Relaxed structures from a DFT study of the fcc Rh(111) / about 10 Å of melt-quenched TiN / fcc Rh(111) junction

They can include metastable forms and reference structures, such as a clean host or a free molecule. Learned potentials proposed many of the starting structures, and made any amorphous part.

One of the parted halves (N26Rh60Ti26), relaxed in r2SCAN with the first 24 atoms held:
112
Lattice="9.31 0 0 -4.655 8.0626 0 0 0 44" pbc="T T F"
Rh 0.564 0.296 35.067
Rh 5.219 0.296 35.067
Rh 2.891 1.64 35.067
Rh 7.546 1.64 35.067
Rh 0.564 2.984 35.067
Rh 5.219 2.984 35.067
Rh -1.764 4.328 35.067
Rh 2.891 4.328 35.067
Rh 0.564 5.672 35.067
Rh 5.219 5.672 35.067
Rh -1.764 7.015 35.067
Rh 2.891 7.015 35.067
Rh 3.667 0.296 37.261
Rh 8.322 0.296 37.261
Rh 1.34 1.64 37.261
Rh 5.995 1.64 37.261
Rh -0.988 2.984 37.261
Rh 3.667 2.984 37.261
Rh 1.34 4.328 37.261
Rh 5.995 4.328 37.261
Rh -0.988 5.672 37.261
Rh 3.667 5.672 37.261
Rh -3.315 7.015 37.261
Rh 1.34 7.015 37.261
N -1.554 3.021 19.962
Ti 0.356 3.657 20.036
Ti 6.534 4.631 20.072
N 1.556 2.04 20.215
N 4.966 3.5 20.265
N -3.059 6.795 20.254
N 4.77 0.529 20.447
Ti 6.676 1.485 20.462
Ti 3.643 2.114 20.453
N 8.093 0.068 20.739
Ti -1.253 7.04 20.747
Ti 0.702 0.354 20.84
N -0.814 5.201 20.852
N 1.789 4.7 21.137
Ti 3.041 6.184 21.378
Ti -1.466 3.512 22.111
Ti 1.498 2.874 22.195
Ti 5.072 3.743 22.297
N 6.536 1.967 22.366
N 3.511 2.238 22.367
Ti 0.478 5.588 22.396
Ti 5.131 0.456 22.534
N 4.365 5.556 22.574
N -1.217 7.193 22.622
N 1.934 7.015 22.73
N 0.776 0.834 22.833
Ti 8.006 0.597 22.87
N 0.192 3.843 23.394
Ti -3.132 6.294 23.581
Ti 2.81 0.753 23.673
N 6.598 4.322 23.679
Ti 3.227 5.773 24.271
Ti 6.202 2.277 24.401
N 4.717 0.957 24.598
N 7.798 1.329 24.827
Ti 0.395 2.093 24.771
Ti -1.048 4.791 24.756
N -1.685 6.662 25.15
N 4.772 6.589 25.168
N 2.16 1.438 25.341
N 3.329 4.157 25.325
N 1.74 6.42 25.421
Ti 0.093 7.387 25.863
N 0.036 3.656 26.007
Ti 3.813 2.239 26.08
N 5.821 3.073 26.216
Ti -3.051 7.749 26.225
Ti 4.988 4.834 26.326
Ti 3.28 7.727 26.309
Ti 1.666 4.715 26.457
N 0.008 0.963 26.642
Ti 7.791 2.558 26.677
Rh 5.187 0.286 28.006
Rh 5.258 2.948 28.269
Rh 2.91 1.626 28.415
Rh -1.755 7.02 28.425
Rh 0.554 0.362 28.494
Rh 0.573 3.028 28.499
Rh 2.944 4.316 28.471
Rh -1.788 4.398 28.547
Rh 0.501 5.742 28.5
Rh 5.213 5.733 28.465
Rh 2.83 6.963 28.511
Rh 7.473 1.514 28.682
Rh 3.684 0.298 30.635
Rh 3.681 2.959 30.649
Rh 5.967 1.647 30.727
Rh 1.341 1.665 30.68
Rh -0.995 2.997 30.722
Rh 1.344 4.338 30.691
Rh 5.991 4.335 30.684
Rh -0.987 5.676 30.745
Rh 3.677 5.658 30.709
Rh -3.298 7.045 30.701
Rh 1.326 7.038 30.703
Rh 8.341 0.259 30.777
Rh 2.118 0.309 32.889
Rh 6.76 0.29 32.911
Rh -0.217 1.643 32.905
Rh 4.438 1.635 32.888
Rh 2.121 2.986 32.894
Rh 6.769 2.987 32.905
Rh -0.205 4.331 32.91
Rh 4.449 4.313 32.882
Rh -2.539 5.671 32.914
Rh 2.113 5.665 32.896
Rh -0.219 7.024 32.896
Rh 4.453 7.003 32.907

One of the parted halves (N34Rh60Ti34), relaxed in r2SCAN with the first 24 atoms held:
128
Lattice="9.31 0 0 -4.655 8.0626 0 0 0 44" pbc="T T F"
Rh 3.103 0 6.5
Rh 7.758 0 6.5
Rh 0.776 1.344 6.5
Rh 5.431 1.344 6.5
Rh -1.552 2.688 6.5
Rh 3.103 2.688 6.5
Rh 0.776 4.031 6.5
Rh 5.431 4.031 6.5
Rh -1.552 5.375 6.5
Rh 3.103 5.375 6.5
Rh -3.879 6.719 6.5
Rh 0.776 6.719 6.5
Rh 1.552 0 8.694
Rh 6.207 0 8.694
Rh -0.776 1.344 8.694
Rh 3.879 1.344 8.694
Rh 1.552 2.688 8.694
Rh 6.207 2.688 8.694
Rh -0.776 4.031 8.694
Rh 3.879 4.031 8.694
Rh -3.103 5.375 8.694
Rh 1.552 5.375 8.694
Rh -0.776 6.719 8.694
Rh 3.879 6.719 8.694
Rh 0.002 0.003 10.832
Rh -2.322 4.024 10.848
Rh 4.642 5.367 10.837
Rh -2.303 6.721 10.839
Rh 4.659 -0.001 10.895
Rh 2.337 1.346 10.861
Rh 6.976 1.34 10.853
Rh 0.01 2.692 10.861
Rh 4.642 2.674 10.878
Rh 2.323 4.026 10.893
Rh 0.022 5.379 10.877
Rh 2.321 6.716 10.867
Rh -3.877 6.725 12.945
Rh 7.752 0.017 13.021
Rh 0.789 1.353 13.012
Rh 7.758 2.684 13.021
Rh 5.415 4.008 13.006
Rh -1.514 5.367 13.017
Rh 3.109 0.01 13.095
Rh 5.414 1.337 13.108
Rh 0.787 4.038 13.139
Rh 3.087 5.373 13.072
Rh 3.099 2.694 13.167
Rh 0.769 6.719 13.152
Rh -3.106 5.382 15.024
Rh 3.9 6.775 15.147
Rh 1.488 0.015 15.221
Rh 6.193 2.686 15.249
Rh 6.225 0.048 15.342
Rh -0.768 1.344 15.28
Rh -0.798 4.007 15.301
Rh 1.516 2.678 15.356
Rh 3.866 4.087 15.39
Rh -0.834 6.751 15.395
Rh 3.855 1.39 15.505
Rh 1.49 5.399 15.531
Ti 5.956 5.663 17.294
Ti 7.584 1.99 17.387
N 4.086 4.663 17.423
Ti 3.269 6.64 17.381
Ti 1.963 0.427 17.538
N -1.426 6.776 17.479
Ti 0.381 7.882 17.516
Ti 5.051 2.954 17.644
Ti 2.297 3.703 17.603
Ti -0.547 5.092 17.596
N 3.747 1.438 17.666
N 1.45 5.611 17.683
N 6.938 4.012 17.757
N 5.077 7.17 18.317
N 7.103 0.102 18.416
N 1.195 1.862 18.724
Ti 8.932 0.559 19.521
N 7.939 2.246 19.506
N 5.117 2.754 19.605
Ti 3.162 1.827 19.739
Ti 7.051 3.887 19.681
Ti 1.62 5.619 19.667
N 2.378 3.875 19.752
N -0.305 4.925 19.769
Ti 6.186 1.017 19.939
Ti 0.502 3.067 20.113
Ti -3.543 6.481 20.067
N -2.254 7.872 20.262
Ti -0.62 6.781 20.48
N 4.321 7.209 21.076
N 1.34 7.209 21.162
N 6.108 4.916 21.275
N 0.164 1.677 21.522
Ti 4.94 3.185 21.49
N 3.294 1.868 21.817
N 6.187 1.736 21.909
Ti 1.66 0.505 22.089
Ti 7.618 0.269 22.172
Ti 4.646 0.474 22.443
Ti 4.509 5.904 22.538
N -0.738 6.576 22.466
N 1.425 4.059 22.944
Ti -2.11 5.357 22.95
Ti 1.135 5.914 23.099
Ti 0.08 2.566 23.252
N 4.675 3.968 23.412
Ti 2.899 2.887 23.517
N -3.281 6.794 23.523
N 2.931 6.77 23.62
Ti 6.219 2.452 23.815
N 1.476 1.419 23.979
N 7.912 1.377 23.991
N 4.852 1.109 24.212
Ti 4.569 7.852 24.407
N -2.383 4.566 25.124
N 0.58 6.091 25.101
Ti 4.708 4.255 25.317
Ti -0.496 4.428 25.37
N 3.093 3.217 25.55
Ti -2.81 6.54 25.516
Ti 2.582 6.574 25.614
Ti 0.072 7.959 25.666
N 4.567 6.187 25.817
Ti 7.766 1.465 25.913
Ti 1.838 1.794 25.853
N 0.052 2.71 26.101
N 2.818 0.007 26.196
N 6.522 0.065 26.453

One of the parted halves (Rh60), relaxed in r2SCAN with the first 24 atoms held:
60
Lattice="9.31 0 0 -4.655 8.0626 0 0 0 44" pbc="T T F"
Rh 0.499 0.67 34.469
Rh 5.154 0.67 34.469
Rh 2.826 2.014 34.469
Rh 7.481 2.014 34.469
Rh 0.499 3.358 34.469
Rh 5.154 3.358 34.469
Rh -1.829 4.701 34.469
Rh 2.826 4.701 34.469
Rh 0.499 6.045 34.469
Rh 5.154 6.045 34.469
Rh -1.829 7.389 34.469
Rh 2.826 7.389 34.469
Rh 3.602 0.67 36.664
Rh 8.257 0.67 36.664
Rh 1.275 2.014 36.664
Rh 5.93 2.014 36.664
Rh -1.053 3.358 36.664
Rh 3.602 3.358 36.664
Rh 1.275 4.701 36.664
Rh 5.93 4.701 36.664
Rh -1.053 6.045 36.664
Rh 3.602 6.045 36.664
Rh -3.38 7.389 36.664
Rh 1.275 7.389 36.664
Rh 0.502 0.671 27.943
Rh 5.158 0.67 27.943
Rh 2.83 2.014 27.943
Rh 7.485 2.014 27.943
Rh 0.503 3.357 27.942
Rh 5.159 3.358 27.943
Rh -1.825 4.702 27.942
Rh 2.83 4.702 27.943
Rh 0.503 6.045 27.943
Rh 5.158 6.045 27.942
Rh -1.824 7.389 27.942
Rh 2.831 7.389 27.943
Rh 3.604 0.67 30.094
Rh 8.259 0.67 30.094
Rh 1.277 2.014 30.094
Rh 5.932 2.014 30.094
Rh -1.051 3.358 30.094
Rh 3.604 3.358 30.094
Rh 1.277 4.701 30.094
Rh 5.932 4.702 30.094
Rh -1.051 6.045 30.093
Rh 3.604 6.045 30.094
Rh -3.378 7.389 30.094
Rh 1.277 7.389 30.094
Rh 2.051 0.67 32.284
Rh 6.706 0.67 32.285
Rh -0.276 2.014 32.285
Rh 4.379 2.014 32.285
Rh 2.051 3.358 32.285
Rh 6.706 3.358 32.285
Rh -0.276 4.701 32.284
Rh 4.379 4.701 32.284
Rh -2.604 6.045 32.284
Rh 2.051 6.045 32.285
Rh -0.276 7.389 32.284
Rh 4.379 7.389 32.284
